Relaxed point defects in Mg2Sn3S2Se6 (P213)

Each is one defect in a periodic cell, named by the atoms that it adds and removes. Nearby atoms may have rearranged, and its site needn't be the most stable one. Unless it was free, the lattice is the bulk crystal's, which may come from another functional.

One interstitial Li atom (LiMg8S8Se24Sn12), relaxed in r2SCAN+rVV10 with the lattice free:
53
Lattice="10.9472 -0.0021 0.0021 -0.0021 10.9472 0.0021 0.0021 0.0021 10.9472" pbc="T T T"
Mg 5.395 5.604 0.09
Sn 6.796 1.348 1.25
Se 1.444 4.167 1.336
Mg 9.66 4.203 1.271
Sn 1.285 6.805 1.329
Se 9.593 6.934 1.31
Sn 4.184 9.716 1.312
S 6.785 9.681 1.261
Se 4.154 1.408 1.399
Se 9.508 1.476 1.409
Se 6.933 4.065 1.424
Se 1.458 9.523 1.381
S 3.974 7.029 1.457
S 7.006 1.549 3.925
Se 9.522 4.051 3.999
Se 6.838 6.871 4.003
Se 1.481 6.956 4.025
Se 4.046 9.542 4.002
Sn 9.682 1.339 4.127
Se 1.38 1.473 4.091
S 4.191 4.215 4.144
Sn 6.805 4.225 4.135
Sn 4.201 6.817 4.104
Se 9.53 9.645 4.069
Mg 1.304 9.7 4.077
Mg 5.606 0.149 5.326
Mg 0.114 5.387 5.534
S 9.672 1.33 6.74
Sn 1.326 1.372 6.728
Sn 4.226 4.165 6.746
Mg 6.854 6.797 6.723
Sn 9.619 9.676 6.707
Se 6.864 4.075 6.777
Se 4.155 6.825 6.772
Se 1.333 9.652 6.777
Se 4.052 1.475 6.883
Se 9.55 6.95 6.901
Se 6.93 9.538 6.881
S 1.539 4.019 6.955
Li 2.646 8.139 8.285
Se 1.465 1.452 9.448
S 9.474 9.467 9.395
Se 4.032 4.095 9.471
Se 9.624 4.139 9.488
Se 6.906 6.973 9.468
Mg 4.21 1.4 9.625
Se 6.93 1.383 9.551
Sn 1.314 4.148 9.644
Sn 9.602 6.777 9.619
Se 4.159 9.647 9.598
Sn 6.827 9.694 9.607
S 1.281 6.774 9.65
Mg 10.842 10.887 10.82
